Relaxed structures: MgY2Te4

Biaxial strain was applied to MgY2Te4 in the (0001) plane. Positive strain is tensile. Indices refer to the conventional cell of the ordered crystal (P-6m2). The atoms and the rest of the lattice relaxed, so that the only stress is the imposed one.

MgY2Te4 (P-6m2), relaxed in revPBE (GPAW):
{"group": "P-6m2", "cell": {"a": 5.264, "c": 12.16}, "sites": [["Mg", "1f", "2/3", "1/3", 0.5], ["Te", "1c", "1/3", "2/3", 0], ["Te", "1d", "1/3", "2/3", 0.5], ["Te", "2i", "2/3", "1/3", 0.2607], ["Y", "2h", "1/3", "2/3", 0.2331]]}

MgY2Te4 (P-6m2), relaxed in r2SCAN (VASP):
{"group": "P-6m2", "cell": {"a": 5.194, "c": 12.106}, "sites": [["Mg", "1f", "2/3", "1/3", 0.5], ["Te", "1c", "1/3", "2/3", 0], ["Te", "1d", "1/3", "2/3", 0.5], ["Te", "2i", "2/3", "1/3", 0.2621], ["Y", "2h", "1/3", "2/3", 0.2328]]}

MgY2Te4 (P-6m2), relaxed in LDA (SIESTA):
{"group": "P-6m2", "cell": {"a": 5.104, "c": 11.829}, "sites": [["Mg", "1f", "2/3", "1/3", 0.5], ["Te", "1c", "1/3", "2/3", 0], ["Te", "1d", "1/3", "2/3", 0.5], ["Te", "2i", "2/3", "1/3", 0.2572], ["Y", "2h", "1/3", "2/3", 0.2352]]}

MgY2Te4 (P-6m2), -1% biaxial strain in the (0001) plane, relaxed in PBE (VASP):
{"group": "P-6m2", "cell": {"a": 5.169, "c": 12.172}, "sites": [["Mg", "1f", "2/3", "1/3", 0.5], ["Te", "1c", "1/3", "2/3", 0], ["Te", "1d", "1/3", "2/3", 0.5], ["Te", "2i", "2/3", "1/3", 0.2613], ["Y", "2h", "1/3", "2/3", 0.232]]}

MgY2Te4 (P-6m2), -1% biaxial strain in the (0001) plane, relaxed in revPBE (GPAW):
{"group": "P-6m2", "cell": {"a": 5.212, "c": 12.242}, "sites": [["Mg", "1f", "2/3", "1/3", 0.5], ["Te", "1c", "1/3", "2/3", 0], ["Te", "1d", "1/3", "2/3", 0.5], ["Te", "2i", "2/3", "1/3", 0.2614], ["Y", "2h", "1/3", "2/3", 0.2314]]}

MgY2Te4 (P-6m2), -1% biaxial strain in the (0001) plane, relaxed in r2SCAN (VASP):
{"group": "P-6m2", "cell": {"a": 5.142, "c": 12.189}, "sites": [["Mg", "1f", "2/3", "1/3", 0.5], ["Te", "1c", "1/3", "2/3", 0], ["Te", "1d", "1/3", "2/3", 0.5], ["Te", "2i", "2/3", "1/3", 0.263], ["Y", "2h", "1/3", "2/3", 0.2311]]}

MgY2Te4 (P-6m2), +1% biaxial strain in the (0001) plane, relaxed in PBE (VASP):
{"group": "P-6m2", "cell": {"a": 5.274, "c": 12.025}, "sites": [["Mg", "1f", "2/3", "1/3", 0.5], ["Te", "1c", "1/3", "2/3", 0], ["Te", "1d", "1/3", "2/3", 0.5], ["Te", "2i", "2/3", "1/3", 0.26], ["Y", "2h", "1/3", "2/3", 0.2351]]}

MgY2Te4 (P-6m2), +1% biaxial strain in the (0001) plane, relaxed in revPBE (GPAW):
{"group": "P-6m2", "cell": {"a": 5.317, "c": 12.091}, "sites": [["Mg", "1f", "2/3", "1/3", 0.5], ["Te", "1c", "1/3", "2/3", 0], ["Te", "1d", "1/3", "2/3", 0.5], ["Te", "2i", "2/3", "1/3", 0.2603], ["Y", "2h", "1/3", "2/3", 0.2346]]}

MgY2Te4 (P-6m2), +1% biaxial strain in the (0001) plane, relaxed in r2SCAN (VASP):
{"group": "P-6m2", "cell": {"a": 5.246, "c": 12.037}, "sites": [["Mg", "1f", "2/3", "1/3", 0.5], ["Te", "1c", "1/3", "2/3", 0], ["Te", "1d", "1/3", "2/3", 0.5], ["Te", "2i", "2/3", "1/3", 0.2615], ["Y", "2h", "1/3", "2/3", 0.2342]]}

MgY2Te4 (P-6m2), +2% biaxial strain in the (0001) plane, relaxed in PBE (VASP):
{"group": "P-6m2", "cell": {"a": 5.326, "c": 11.968}, "sites": [["Mg", "1f", "2/3", "1/3", 0.5], ["Te", "1c", "1/3", "2/3", 0], ["Te", "1d", "1/3", "2/3", 0.5], ["Te", "2i", "2/3", "1/3", 0.2597], ["Y", "2h", "1/3", "2/3", 0.2363]]}

MgY2Te4 (P-6m2), +2% biaxial strain in the (0001) plane, relaxed in revPBE (GPAW):
{"group": "P-6m2", "cell": {"a": 5.369, "c": 12.032}, "sites": [["Mg", "1f", "2/3", "1/3", 0.5], ["Te", "1c", "1/3", "2/3", 0], ["Te", "1d", "1/3", "2/3", 0.5], ["Te", "2i", "2/3", "1/3", 0.2601], ["Y", "2h", "1/3", "2/3", 0.2358]]}

MgY2Te4 (P-6m2), +2% biaxial strain in the (0001) plane, relaxed in r2SCAN (VASP):
{"group": "P-6m2", "cell": {"a": 5.298, "c": 11.976}, "sites": [["Mg", "1f", "2/3", "1/3", 0.5], ["Te", "1c", "1/3", "2/3", 0], ["Te", "1d", "1/3", "2/3", 0.5], ["Te", "2i", "2/3", "1/3", 0.2612], ["Y", "2h", "1/3", "2/3", 0.2355]]}

MgY2Te4 (P-6m2), +2% biaxial strain in the (0001) plane, relaxed in LDA (SIESTA):
{"group": "P-6m2", "cell": {"a": 5.205, "c": 11.73}, "sites": [["Mg", "1f", "2/3", "1/3", 0.5], ["Te", "1c", "1/3", "2/3", 0], ["Te", "1d", "1/3", "2/3", 0.5], ["Te", "2i", "2/3", "1/3", 0.2564], ["Y", "2h", "1/3", "2/3", 0.2374]]}

MgY2Te4 (P-6m2), +2% biaxial strain in the (0001) plane, other dimensions held, relaxed in PBE (VASP):
{"group": "P-6m2", "cell": {"a": 5.326, "c": 12.091}, "sites": [["Mg", "1f", "2/3", "1/3", 0.5], ["Te", "1c", "1/3", "2/3", 0], ["Te", "1d", "1/3", "2/3", 0.5], ["Te", "2i", "2/3", "1/3", 0.261], ["Y", "2h", "1/3", "2/3", 0.2349]]}

MgY2Te4 (P-6m2), +2% biaxial strain in the (0001) plane, other dimensions held, relaxed in revPBE (GPAW):
{"group": "P-6m2", "cell": {"a": 5.369, "c": 12.159}, "sites": [["Mg", "1f", "2/3", "1/3", 0.5], ["Te", "1c", "1/3", "2/3", 0], ["Te", "1d", "1/3", "2/3", 0.5], ["Te", "2i", "2/3", "1/3", 0.2613], ["Y", "2h", "1/3", "2/3", 0.2344]]}

MgY2Te4 (P-6m2), +2% biaxial strain in the (0001) plane, other dimensions held, relaxed in r2SCAN (VASP):
{"group": "P-6m2", "cell": {"a": 5.298, "c": 12.106}, "sites": [["Mg", "1f", "2/3", "1/3", 0.5], ["Te", "1c", "1/3", "2/3", 0], ["Te", "1d", "1/3", "2/3", 0.5], ["Te", "2i", "2/3", "1/3", 0.2625], ["Y", "2h", "1/3", "2/3", 0.234]]}
